Relaxed structures from a DFT study of B at the (10-13)[1-210] symmetric tilt grain boundary in hcp Ru

They can include metastable forms and reference structures, such as a clean host or a free molecule. Learned potentials proposed many of the starting structures, and made any amorphous part.

A periodic cell (BRu132), relaxed in r2SCAN with the first 18 atoms held:
133
Lattice="8.1123 0 0 4.0562 8.2173 0 0 0 26.9493" pbc="T T T"
Ru 2.028 3.546 0
Ru 4.732 3.546 0
Ru 7.436 3.546 0
Ru 4.732 7.315 0
Ru 7.436 7.315 0
Ru 10.14 7.315 0
Ru 2.028 1.068 1.256
Ru 4.732 1.068 1.256
Ru 7.436 1.068 1.256
Ru 3.38 5.482 1.331
Ru 6.084 5.482 1.331
Ru 8.788 5.482 1.331
Ru 3.38 5.482 25.618
Ru 6.084 5.482 25.618
Ru 8.788 5.482 25.618
Ru 2.028 1.068 25.694
Ru 4.732 1.068 25.694
Ru 7.436 1.068 25.694
Ru 3.378 3.079 2.321
Ru 6.082 3.079 2.321
Ru 8.786 3.079 2.32
Ru 4.732 7.537 2.615
Ru 7.436 7.536 2.615
Ru 10.14 7.537 2.615
Ru 4.731 5.097 3.569
Ru 7.435 5.097 3.57
Ru 10.139 5.097 3.57
Ru 2.028 1.341 3.834
Ru 4.732 1.341 3.835
Ru 7.436 1.341 3.834
Ru 6.083 7.101 4.811
Ru 8.787 7.102 4.811
Ru 11.491 7.102 4.811
Ru 3.38 3.335 4.994
Ru 6.084 3.335 4.994
Ru 8.789 3.336 4.993
Ru 0.675 0.892 6.021
Ru 3.379 0.89 6.025
Ru 6.084 0.89 6.024
Ru 4.732 5.327 6.219
Ru 7.437 5.326 6.22
Ru 10.14 5.326 6.22
Ru 2.029 2.889 7.239
Ru 4.732 2.887 7.237
Ru 7.436 2.889 7.239
Ru 6.084 7.324 7.429
Ru 8.789 7.325 7.427
Ru 11.495 7.324 7.429
Ru 3.381 4.88 8.462
Ru 6.082 4.879 8.462
Ru 8.788 4.882 8.465
Ru 0.677 1.115 8.638
Ru 3.38 1.112 8.643
Ru 6.087 1.112 8.643
Ru 4.732 6.88 9.623
Ru 7.433 6.868 9.616
Ru 10.143 6.868 9.616
Ru 2.028 3.123 9.892
Ru 4.732 3.117 9.882
Ru 7.437 3.123 9.891
Ru 2.014 0.702 10.834
Ru 4.732 0.691 10.838
Ru 7.451 0.702 10.834
Ru 3.393 5.126 11.133
Ru 6.074 5.126 11.133
Ru 8.79 5.124 11.125
Ru 3.385 2.712 12.132
Ru 6.078 2.712 12.132
Ru 8.788 2.718 12.134
Ru 4.733 7.148 12.207
Ru 7.396 7.16 12.164
Ru 10.182 7.161 12.165
Ru 2.034 0.861 13.475
Ru 4.734 0.883 13.475
Ru 7.434 0.862 13.475
Ru 7.39 4.618 13.475
Ru 10.183 4.617 13.475
Ru 4.729 4.658 13.474
B 8.788 6.202 13.473
Ru 4.732 7.149 14.742
Ru 3.386 2.711 14.818
Ru 6.079 2.711 14.818
Ru 8.788 2.716 14.817
Ru 7.396 7.161 14.785
Ru 10.18 7.161 14.785
Ru 3.393 5.126 15.817
Ru 6.074 5.125 15.816
Ru 8.79 5.123 15.825
Ru 2.014 0.702 16.116
Ru 4.732 0.691 16.112
Ru 7.45 0.702 16.116
Ru 2.028 3.123 17.058
Ru 4.732 3.117 17.067
Ru 7.437 3.123 17.058
Ru 4.732 6.879 17.326
Ru 7.432 6.867 17.334
Ru 10.143 6.867 17.334
Ru 0.676 1.116 18.312
Ru 3.379 1.112 18.307
Ru 6.086 1.112 18.307
Ru 3.38 4.878 18.488
Ru 6.082 4.878 18.488
Ru 8.788 4.88 18.485
Ru 6.083 7.324 19.52
Ru 8.789 7.325 19.522
Ru 11.494 7.324 19.52
Ru 2.029 2.888 19.711
Ru 4.732 2.886 19.713
Ru 7.436 2.888 19.71
Ru 4.732 5.327 20.73
Ru 7.437 5.327 20.73
Ru 10.139 5.327 20.73
Ru 0.675 0.891 20.93
Ru 3.378 0.889 20.926
Ru 6.084 0.889 20.927
Ru 3.381 3.336 21.955
Ru 6.085 3.336 21.955
Ru 8.789 3.337 21.956
Ru 6.084 7.101 22.139
Ru 8.788 7.102 22.139
Ru 11.492 7.101 22.139
Ru 2.028 1.342 23.116
Ru 4.732 1.342 23.115
Ru 7.436 1.342 23.116
Ru 4.732 5.098 23.38
Ru 7.436 5.097 23.38
Ru 10.139 5.097 23.38
Ru 4.732 7.537 24.335
Ru 7.436 7.537 24.335
Ru 10.14 7.537 24.334
Ru 3.378 3.079 24.629
Ru 6.082 3.079 24.63
Ru 8.786 3.08 24.63

A periodic cell (BRu132), relaxed in r2SCAN with the first 18 atoms held:
133
Lattice="8.1123 0 0 4.0562 8.2173 0 0 0 26.9493" pbc="T T T"
Ru 2.028 3.546 0
Ru 4.732 3.546 0
Ru 7.436 3.546 0
Ru 4.732 7.315 0
Ru 7.436 7.315 0
Ru 10.14 7.315 0
Ru 2.028 1.068 1.256
Ru 4.732 1.068 1.256
Ru 7.436 1.068 1.256
Ru 3.38 5.482 1.331
Ru 6.084 5.482 1.331
Ru 8.788 5.482 1.331
Ru 3.38 5.482 25.618
Ru 6.084 5.482 25.618
Ru 8.788 5.482 25.618
Ru 2.028 1.068 25.694
Ru 4.732 1.068 25.694
Ru 7.436 1.068 25.694
Ru 3.378 3.08 2.316
Ru 6.082 3.08 2.316
Ru 8.786 3.081 2.315
Ru 4.732 7.536 2.612
Ru 7.436 7.536 2.613
Ru 10.141 7.536 2.613
Ru 4.731 5.095 3.567
Ru 7.435 5.097 3.565
Ru 10.139 5.096 3.565
Ru 2.027 1.34 3.831
Ru 4.732 1.34 3.83
Ru 7.438 1.341 3.83
Ru 6.083 7.101 4.807
Ru 8.787 7.099 4.804
Ru 11.491 7.101 4.807
Ru 3.379 3.336 4.985
Ru 6.086 3.336 4.985
Ru 8.789 3.335 4.991
Ru 0.675 0.884 6.017
Ru 3.38 0.887 6.014
Ru 6.083 0.887 6.014
Ru 4.732 5.327 6.217
Ru 7.437 5.323 6.214
Ru 10.14 5.322 6.213
Ru 2.03 2.885 7.232
Ru 4.732 2.892 7.23
Ru 7.435 2.886 7.231
Ru 6.084 7.32 7.422
Ru 8.789 7.317 7.423
Ru 11.494 7.319 7.422
Ru 3.377 4.876 8.459
Ru 6.086 4.876 8.458
Ru 8.788 4.869 8.456
Ru 0.677 1.11 8.62
Ru 3.396 1.123 8.61
Ru 6.071 1.124 8.611
Ru 4.732 6.863 9.609
Ru 7.434 6.882 9.621
Ru 10.143 6.883 9.621
Ru 2.03 3.12 9.879
Ru 4.733 3.121 9.886
Ru 7.435 3.119 9.878
Ru 2.1 0.659 10.784
Ru 4.732 0.679 10.84
Ru 7.364 0.658 10.784
Ru 3.384 5.137 11.131
Ru 6.084 5.136 11.13
Ru 8.79 5.167 11.105
Ru 3.392 2.753 12.145
Ru 6.069 2.753 12.145
B 0.677 0.834 12.238
Ru 8.787 2.877 12.174
Ru 4.734 7.019 12.247
Ru 7.465 7.138 12.219
Ru 10.114 7.138 12.22
Ru 4.733 0.897 13.459
Ru 4.729 4.664 13.496
Ru 7.432 4.687 13.489
Ru 10.138 4.686 13.49
Ru 2.153 0.89 13.592
Ru 7.314 0.891 13.592
Ru 7.43 7.144 14.748
Ru 10.147 7.144 14.748
Ru 3.396 2.759 14.828
Ru 6.068 2.76 14.828
Ru 8.788 2.752 14.846
Ru 4.732 7.149 14.767
Ru 8.79 5.128 15.835
Ru 3.38 5.151 15.829
Ru 6.086 5.15 15.829
Ru 2.027 0.678 16.131
Ru 4.732 0.687 16.116
Ru 7.436 0.678 16.131
Ru 2.029 3.125 17.074
Ru 4.732 3.119 17.071
Ru 7.434 3.125 17.074
Ru 4.732 6.884 17.339
Ru 7.442 6.879 17.333
Ru 10.134 6.878 17.333
Ru 0.676 1.122 18.329
Ru 3.383 1.119 18.314
Ru 6.081 1.119 18.314
Ru 3.381 4.882 18.495
Ru 6.081 4.883 18.495
Ru 8.787 4.883 18.503
Ru 6.085 7.329 19.526
Ru 8.789 7.325 19.523
Ru 11.493 7.329 19.526
Ru 2.029 2.89 19.721
Ru 4.732 2.895 19.728
Ru 7.435 2.891 19.721
Ru 4.732 5.33 20.735
Ru 7.436 5.329 20.734
Ru 10.14 5.329 20.734
Ru 0.675 0.892 20.935
Ru 3.38 0.893 20.932
Ru 6.082 0.893 20.932
Ru 3.38 3.338 21.962
Ru 6.085 3.338 21.962
Ru 8.789 3.338 21.961
Ru 6.083 7.103 22.142
Ru 8.788 7.104 22.145
Ru 11.491 7.103 22.142
Ru 2.028 1.343 23.12
Ru 4.732 1.344 23.12
Ru 7.435 1.343 23.12
Ru 4.731 5.099 23.383
Ru 7.436 5.098 23.381
Ru 10.14 5.098 23.382
Ru 4.732 7.538 24.336
Ru 7.436 7.537 24.337
Ru 10.14 7.537 24.337
Ru 3.378 3.08 24.633
Ru 6.082 3.08 24.633
Ru 8.786 3.08 24.633

A periodic cell (BRu131), relaxed in r2SCAN with the first 18 atoms held:
132
Lattice="8.1123 0 0 4.0562 8.2173 0 0 0 26.9493" pbc="T T T"
Ru 2.028 3.546 0
Ru 4.732 3.546 0
Ru 7.436 3.546 0
Ru 4.732 7.315 0
Ru 7.436 7.315 0
Ru 10.14 7.315 0
Ru 2.028 1.068 1.256
Ru 4.732 1.068 1.256
Ru 7.436 1.068 1.256
Ru 3.38 5.482 1.331
Ru 6.084 5.482 1.331
Ru 8.788 5.482 1.331
Ru 3.38 5.482 25.618
Ru 6.084 5.482 25.618
Ru 8.788 5.482 25.618
Ru 2.028 1.068 25.694
Ru 4.732 1.068 25.694
Ru 7.436 1.068 25.694
Ru 3.378 3.084 2.328
Ru 6.081 3.082 2.328
Ru 8.787 3.082 2.328
Ru 4.732 7.542 2.624
Ru 7.436 7.54 2.626
Ru 10.14 7.542 2.624
Ru 4.731 5.104 3.579
Ru 7.435 5.103 3.58
Ru 10.141 5.104 3.579
Ru 2.029 1.349 3.849
Ru 4.732 1.348 3.849
Ru 7.436 1.346 3.85
Ru 6.083 7.111 4.832
Ru 8.787 7.111 4.832
Ru 11.491 7.107 4.83
Ru 3.38 3.338 5.023
Ru 6.085 3.346 5.007
Ru 8.789 3.346 5.007
Ru 0.678 0.896 6.051
Ru 3.379 0.902 6.054
Ru 6.08 0.896 6.051
Ru 4.734 5.342 6.241
Ru 7.437 5.338 6.244
Ru 10.139 5.341 6.241
Ru 2.026 2.91 7.262
Ru 4.734 2.909 7.261
Ru 7.437 2.903 7.251
Ru 6.094 7.34 7.469
Ru 8.781 7.341 7.469
Ru 11.493 7.334 7.461
Ru 3.381 4.9 8.489
Ru 6.091 4.902 8.488
Ru 8.78 4.903 8.489
Ru 0.677 1.132 8.659
Ru 3.381 1.132 8.686
Ru 6.086 1.132 8.659
Ru 4.737 6.893 9.651
Ru 10.136 6.892 9.652
Ru 7.437 6.918 9.763
Ru 7.437 3.129 9.905
Ru 2.014 3.162 9.911
Ru 4.749 3.161 9.911
Ru 2.032 0.69 10.875
Ru 4.729 0.687 10.876
Ru 7.437 0.687 10.864
Ru 3.382 5.144 11.163
Ru 6.085 5.151 11.169
Ru 8.791 5.152 11.169
Ru 6.092 2.742 12.141
Ru 8.779 2.743 12.141
Ru 3.38 2.74 12.151
Ru 4.707 7.135 12.241
Ru 10.173 7.132 12.242
B 7.434 7.65 12.169
Ru 2.03 0.919 13.466
Ru 4.729 0.919 13.466
Ru 7.437 0.916 13.47
Ru 7.434 4.641 13.506
Ru 4.734 4.669 13.471
Ru 10.134 4.669 13.472
Ru 7.438 7.092 14.39
Ru 4.704 7.134 14.729
Ru 10.169 7.133 14.729
Ru 3.38 2.718 14.803
Ru 6.08 2.719 14.793
Ru 8.793 2.72 14.793
Ru 3.381 5.126 15.796
Ru 6.083 5.13 15.776
Ru 8.791 5.13 15.776
Ru 2.044 0.641 16.056
Ru 4.716 0.641 16.056
Ru 7.436 0.681 16.086
Ru 2.024 3.104 17.039
Ru 4.737 3.104 17.039
Ru 7.437 3.116 17.037
Ru 7.436 6.882 17.24
Ru 4.738 6.871 17.304
Ru 10.134 6.87 17.304
Ru 0.683 1.109 18.277
Ru 3.381 1.107 18.266
Ru 6.077 1.11 18.277
Ru 3.379 4.87 18.464
Ru 6.087 4.873 18.455
Ru 8.784 4.872 18.454
Ru 6.094 7.316 19.483
Ru 8.78 7.317 19.483
Ru 11.494 7.314 19.492
Ru 2.028 2.884 19.689
Ru 4.733 2.884 19.69
Ru 7.436 2.882 19.693
Ru 4.733 5.324 20.711
Ru 7.436 5.319 20.706
Ru 10.138 5.323 20.71
Ru 0.676 0.88 20.901
Ru 3.379 0.887 20.903
Ru 6.082 0.88 20.901
Ru 3.381 3.33 21.934
Ru 6.085 3.331 21.941
Ru 8.789 3.332 21.94
Ru 6.084 7.096 22.118
Ru 8.787 7.096 22.118
Ru 11.491 7.095 22.121
Ru 2.029 1.337 23.101
Ru 4.731 1.337 23.102
Ru 7.436 1.336 23.101
Ru 4.732 5.094 23.37
Ru 7.435 5.094 23.369
Ru 10.139 5.094 23.369
Ru 4.732 7.537 24.326
Ru 7.436 7.535 24.325
Ru 10.14 7.536 24.326
Ru 3.378 3.08 24.625
Ru 6.082 3.078 24.622
Ru 8.787 3.078 24.622

A periodic cell (Ru132), relaxed in r2SCAN with the first 18 atoms held:
132
Lattice="8.1123 0 0 4.0562 8.2173 0 0 0 26.9493" pbc="T T T"
Ru 2.028 3.546 0
Ru 4.732 3.546 0
Ru 7.436 3.546 0
Ru 4.732 7.315 0
Ru 7.436 7.315 0
Ru 10.14 7.315 0
Ru 2.028 1.068 1.256
Ru 4.732 1.068 1.256
Ru 7.436 1.068 1.256
Ru 3.38 5.482 1.331
Ru 6.084 5.482 1.331
Ru 8.788 5.482 1.331
Ru 3.38 5.482 25.618
Ru 6.084 5.482 25.618
Ru 8.788 5.482 25.618
Ru 2.028 1.068 25.694
Ru 4.732 1.068 25.694
Ru 7.436 1.068 25.694
Ru 3.378 3.079 2.323
Ru 6.082 3.079 2.323
Ru 8.786 3.079 2.323
Ru 4.732 7.537 2.619
Ru 7.436 7.537 2.619
Ru 10.14 7.537 2.619
Ru 4.731 5.097 3.575
Ru 7.435 5.097 3.575
Ru 10.139 5.097 3.575
Ru 2.028 1.34 3.84
Ru 4.732 1.34 3.84
Ru 7.437 1.34 3.84
Ru 6.083 7.101 4.819
Ru 8.787 7.101 4.819
Ru 11.491 7.101 4.819
Ru 3.381 3.336 5
Ru 6.085 3.336 5
Ru 8.789 3.336 5
Ru 0.675 0.892 6.033
Ru 3.379 0.892 6.033
Ru 6.083 0.892 6.033
Ru 4.732 5.327 6.228
Ru 7.437 5.327 6.228
Ru 10.141 5.327 6.228
Ru 2.028 2.89 7.247
Ru 4.732 2.89 7.247
Ru 7.436 2.89 7.247
Ru 6.085 7.325 7.442
Ru 8.789 7.325 7.442
Ru 11.494 7.325 7.442
Ru 3.38 4.881 8.475
Ru 6.084 4.881 8.475
Ru 8.788 4.881 8.475
Ru 0.678 1.115 8.656
Ru 3.382 1.115 8.656
Ru 6.086 1.115 8.656
Ru 4.732 6.877 9.634
Ru 7.436 6.877 9.634
Ru 10.14 6.877 9.634
Ru 2.029 3.12 9.9
Ru 4.733 3.12 9.9
Ru 7.437 3.12 9.9
Ru 2.029 0.68 10.856
Ru 4.733 0.68 10.856
Ru 7.437 0.68 10.856
Ru 3.382 5.138 11.151
Ru 6.086 5.138 11.151
Ru 8.79 5.138 11.151
Ru 3.379 2.736 12.144
Ru 6.083 2.736 12.144
Ru 8.788 2.736 12.144
Ru 4.734 7.149 12.219
Ru 7.438 7.148 12.219
Ru 10.142 7.148 12.219
Ru 2.029 0.899 13.475
Ru 4.733 0.899 13.475
Ru 7.438 0.899 13.475
Ru 4.729 4.674 13.475
Ru 7.433 4.674 13.475
Ru 10.137 4.674 13.475
Ru 4.732 7.15 14.731
Ru 7.437 7.149 14.731
Ru 10.141 7.149 14.731
Ru 3.38 2.735 14.807
Ru 6.084 2.735 14.807
Ru 8.788 2.735 14.807
Ru 3.382 5.137 15.798
Ru 6.086 5.137 15.798
Ru 8.79 5.137 15.798
Ru 2.029 0.68 16.094
Ru 4.732 0.68 16.094
Ru 7.437 0.68 16.094
Ru 2.028 3.12 17.049
Ru 4.733 3.12 17.05
Ru 7.437 3.12 17.049
Ru 4.732 6.876 17.315
Ru 7.436 6.876 17.315
Ru 10.14 6.876 17.315
Ru 0.676 1.116 18.294
Ru 3.381 1.116 18.294
Ru 6.085 1.116 18.294
Ru 3.379 4.88 18.476
Ru 6.083 4.88 18.476
Ru 8.788 4.88 18.476
Ru 6.085 7.325 19.507
Ru 8.789 7.325 19.507
Ru 11.493 7.325 19.507
Ru 2.028 2.889 19.703
Ru 4.732 2.889 19.703
Ru 7.436 2.889 19.703
Ru 4.732 5.328 20.722
Ru 7.436 5.328 20.722
Ru 10.14 5.328 20.722
Ru 0.675 0.891 20.918
Ru 3.379 0.891 20.918
Ru 6.083 0.891 20.918
Ru 3.381 3.337 21.949
Ru 6.085 3.337 21.949
Ru 8.789 3.337 21.949
Ru 6.084 7.101 22.131
Ru 8.788 7.101 22.131
Ru 11.492 7.101 22.131
Ru 2.028 1.341 23.11
Ru 4.732 1.341 23.11
Ru 7.436 1.341 23.11
Ru 4.732 5.097 23.375
Ru 7.436 5.097 23.375
Ru 10.14 5.097 23.375
Ru 4.732 7.537 24.331
Ru 7.436 7.537 24.331
Ru 10.14 7.537 24.331
Ru 3.378 3.08 24.627
Ru 6.082 3.08 24.627
Ru 8.786 3.08 24.627

A slab (BRu132), relaxed in r2SCAN with the first 18 atoms held:
133
Lattice="8.1123 0 0 4.0562 8.2173 0 0 0 38.53" pbc="T T F"
Ru 3.381 5.483 18.54
Ru 6.085 5.483 18.54
Ru 8.789 5.483 18.54
Ru 2.029 1.065 18.611
Ru 4.733 1.065 18.611
Ru 7.437 1.065 18.611
Ru 2.029 3.547 19.868
Ru 4.733 3.547 19.868
Ru 7.437 3.547 19.868
Ru 4.733 7.319 19.875
Ru 7.437 7.319 19.875
Ru 10.141 7.319 19.875
Ru 2.029 1.07 21.126
Ru 4.733 1.07 21.126
Ru 7.437 1.07 21.126
Ru 3.381 5.483 21.204
Ru 6.085 5.483 21.204
Ru 8.789 5.483 21.204
B 8.784 6.206 6.277
Ru 2.016 0.917 6.498
Ru 4.73 0.898 6.466
Ru 7.445 0.917 6.498
Ru 10.152 4.645 6.649
Ru 7.418 4.644 6.65
Ru 4.728 4.659 6.706
Ru 4.728 7.175 7.544
Ru 7.399 7.17 7.502
Ru 10.17 7.171 7.503
Ru 3.398 2.696 7.733
Ru 6.06 2.696 7.734
Ru 8.786 2.713 7.711
Ru 3.372 5.12 8.786
Ru 6.087 5.12 8.786
Ru 8.786 5.117 8.784
Ru 2.01 0.673 9.007
Ru 4.728 0.658 8.976
Ru 7.449 0.673 9.007
Ru 2.028 3.123 9.992
Ru 4.728 3.118 10.004
Ru 7.43 3.123 9.992
Ru 4.729 6.901 10.194
Ru 7.432 6.898 10.193
Ru 10.139 6.898 10.194
Ru 0.674 1.118 11.217
Ru 3.379 1.117 11.204
Ru 6.081 1.117 11.204
Ru 3.377 4.877 11.404
Ru 6.08 4.877 11.404
Ru 8.785 4.877 11.397
Ru 6.083 7.314 12.405
Ru 8.786 7.315 12.408
Ru 11.489 7.314 12.405
Ru 2.026 2.892 12.633
Ru 4.73 2.891 12.636
Ru 7.433 2.891 12.632
Ru 7.436 5.337 13.648
Ru 10.138 5.337 13.648
Ru 4.731 5.339 13.65
Ru 0.674 0.887 13.834
Ru 3.379 0.89 13.834
Ru 6.082 0.89 13.834
Ru 3.379 3.335 14.869
Ru 6.084 3.335 14.868
Ru 8.787 3.336 14.87
Ru 6.082 7.103 15.047
Ru 8.786 7.103 15.047
Ru 11.491 7.103 15.047
Ru 2.027 1.337 16.026
Ru 4.731 1.339 16.026
Ru 7.436 1.337 16.026
Ru 4.731 5.097 16.298
Ru 7.435 5.095 16.298
Ru 10.139 5.095 16.298
Ru 4.732 7.537 17.251
Ru 7.437 7.535 17.251
Ru 10.14 7.536 17.25
Ru 3.379 3.081 17.548
Ru 6.083 3.081 17.549
Ru 8.787 3.081 17.549
Ru 3.379 3.079 22.198
Ru 6.083 3.079 22.198
Ru 8.787 3.079 22.198
Ru 4.733 7.538 22.492
Ru 7.437 7.538 22.492
Ru 10.141 7.538 22.492
Ru 4.733 5.104 23.445
Ru 7.437 5.104 23.445
Ru 10.141 5.104 23.445
Ru 2.029 1.346 23.71
Ru 4.733 1.346 23.71
Ru 7.437 1.346 23.71
Ru 6.085 7.11 24.687
Ru 8.789 7.11 24.687
Ru 11.493 7.11 24.687
Ru 3.381 3.345 24.869
Ru 6.085 3.345 24.869
Ru 8.789 3.345 24.869
Ru 0.676 0.889 25.908
Ru 3.38 0.889 25.908
Ru 6.084 0.889 25.908
Ru 4.733 5.324 26.107
Ru 7.437 5.324 26.107
Ru 10.141 5.324 26.106
Ru 2.029 2.882 27.115
Ru 4.733 2.882 27.114
Ru 7.437 2.882 27.114
Ru 6.085 7.332 27.326
Ru 8.79 7.332 27.326
Ru 11.494 7.332 27.326
Ru 3.381 4.897 28.336
Ru 6.085 4.897 28.336
Ru 8.789 4.897 28.336
Ru 0.677 1.12 28.538
Ru 3.381 1.12 28.538
Ru 6.085 1.12 28.538
Ru 4.733 6.872 29.542
Ru 7.437 6.872 29.542
Ru 10.141 6.872 29.542
Ru 2.029 3.128 29.727
Ru 4.733 3.128 29.727
Ru 7.437 3.128 29.727
Ru 2.03 0.726 30.811
Ru 4.734 0.726 30.811
Ru 7.439 0.726 30.811
Ru 3.381 5.176 30.996
Ru 6.085 5.176 30.996
Ru 8.789 5.176 30.996
Ru 3.381 2.685 31.822
Ru 6.085 2.685 31.822
Ru 8.789 2.685 31.822
Ru 4.734 7.116 32.034
Ru 7.438 7.116 32.034
Ru 10.143 7.116 32.034

A slab (BRu132), relaxed in r2SCAN with the first 18 atoms held:
133
Lattice="8.1123 0 0 4.0562 8.2173 0 0 0 38.53" pbc="T T F"
Ru 3.381 5.483 18.54
Ru 6.085 5.483 18.54
Ru 8.789 5.483 18.54
Ru 2.029 1.065 18.611
Ru 4.733 1.065 18.611
Ru 7.437 1.065 18.611
Ru 2.029 3.547 19.868
Ru 4.733 3.547 19.868
Ru 7.437 3.547 19.868
Ru 4.733 7.319 19.875
Ru 7.437 7.319 19.875
Ru 10.141 7.319 19.875
Ru 2.029 1.07 21.126
Ru 4.733 1.07 21.126
Ru 7.437 1.07 21.126
Ru 3.381 5.483 21.204
Ru 6.085 5.483 21.204
Ru 8.789 5.483 21.204
B 7.431 2.811 5.978
Ru 7.429 0.861 6.42
Ru 2.034 0.886 6.48
Ru 4.711 0.884 6.481
Ru 4.702 4.695 6.698
Ru 7.428 4.709 6.661
Ru 10.155 4.697 6.698
Ru 4.742 7.146 7.535
Ru 10.116 7.146 7.534
Ru 7.429 7.228 7.54
Ru 3.373 2.724 7.711
Ru 6.055 2.723 7.739
Ru 8.805 2.724 7.739
Ru 3.373 5.128 8.809
Ru 6.075 5.135 8.794
Ru 8.782 5.136 8.794
Ru 2.013 0.66 8.984
Ru 4.733 0.661 8.985
Ru 7.428 0.663 8.962
Ru 2.025 3.122 10
Ru 4.72 3.122 10
Ru 7.429 3.123 9.996
Ru 4.724 6.902 10.191
Ru 7.429 6.893 10.186
Ru 10.135 6.903 10.191
Ru 0.667 1.122 11.204
Ru 3.374 1.122 11.207
Ru 6.08 1.122 11.204
Ru 3.374 4.878 11.41
Ru 6.08 4.879 11.405
Ru 8.78 4.879 11.405
Ru 6.079 7.319 12.407
Ru 8.783 7.319 12.407
Ru 11.487 7.317 12.409
Ru 2.022 2.893 12.635
Ru 4.726 2.893 12.635
Ru 7.43 2.895 12.637
Ru 7.432 5.339 13.648
Ru 4.728 5.341 13.651
Ru 10.135 5.341 13.651
Ru 0.671 0.894 13.832
Ru 3.376 0.891 13.831
Ru 6.08 0.894 13.833
Ru 3.377 3.337 14.868
Ru 6.081 3.336 14.871
Ru 8.785 3.336 14.87
Ru 6.08 7.106 15.047
Ru 8.784 7.106 15.047
Ru 11.488 7.105 15.048
Ru 2.025 1.339 16.024
Ru 4.73 1.339 16.024
Ru 7.434 1.338 16.025
Ru 4.729 5.097 16.297
Ru 7.434 5.097 16.297
Ru 10.138 5.097 16.297
Ru 7.435 7.536 17.25
Ru 4.731 7.537 17.251
Ru 10.139 7.537 17.251
Ru 3.378 3.081 17.547
Ru 6.081 3.082 17.549
Ru 8.787 3.082 17.55
Ru 3.379 3.079 22.198
Ru 6.083 3.079 22.198
Ru 8.787 3.079 22.198
Ru 4.733 7.539 22.492
Ru 7.437 7.539 22.492
Ru 10.141 7.539 22.492
Ru 4.732 5.105 23.445
Ru 7.436 5.105 23.445
Ru 10.141 5.105 23.445
Ru 2.028 1.347 23.71
Ru 4.732 1.347 23.71
Ru 7.436 1.347 23.71
Ru 6.085 7.111 24.687
Ru 8.789 7.111 24.687
Ru 11.493 7.111 24.687
Ru 3.381 3.347 24.869
Ru 6.085 3.347 24.869
Ru 8.789 3.347 24.869
Ru 0.675 0.891 25.908
Ru 3.38 0.891 25.908
Ru 6.084 0.891 25.908
Ru 4.732 5.326 26.106
Ru 7.437 5.326 26.106
Ru 10.141 5.326 26.106
Ru 2.028 2.884 27.115
Ru 4.732 2.884 27.115
Ru 7.436 2.884 27.115
Ru 6.085 7.334 27.326
Ru 8.789 7.334 27.326
Ru 11.493 7.334 27.326
Ru 3.38 4.9 28.336
Ru 6.084 4.9 28.336
Ru 8.788 4.9 28.336
Ru 0.676 1.123 28.539
Ru 3.38 1.123 28.539
Ru 6.084 1.123 28.539
Ru 4.732 6.875 29.542
Ru 7.436 6.875 29.542
Ru 10.141 6.875 29.542
Ru 2.028 3.131 29.727
Ru 4.732 3.131 29.727
Ru 7.436 3.131 29.727
Ru 2.029 0.729 30.811
Ru 4.733 0.729 30.811
Ru 7.438 0.729 30.811
Ru 3.38 5.179 30.996
Ru 6.084 5.179 30.996
Ru 8.788 5.179 30.996
Ru 3.38 2.688 31.822
Ru 6.084 2.688 31.823
Ru 8.788 2.688 31.823
Ru 4.733 7.119 32.035
Ru 7.437 7.119 32.035
Ru 10.142 7.119 32.035
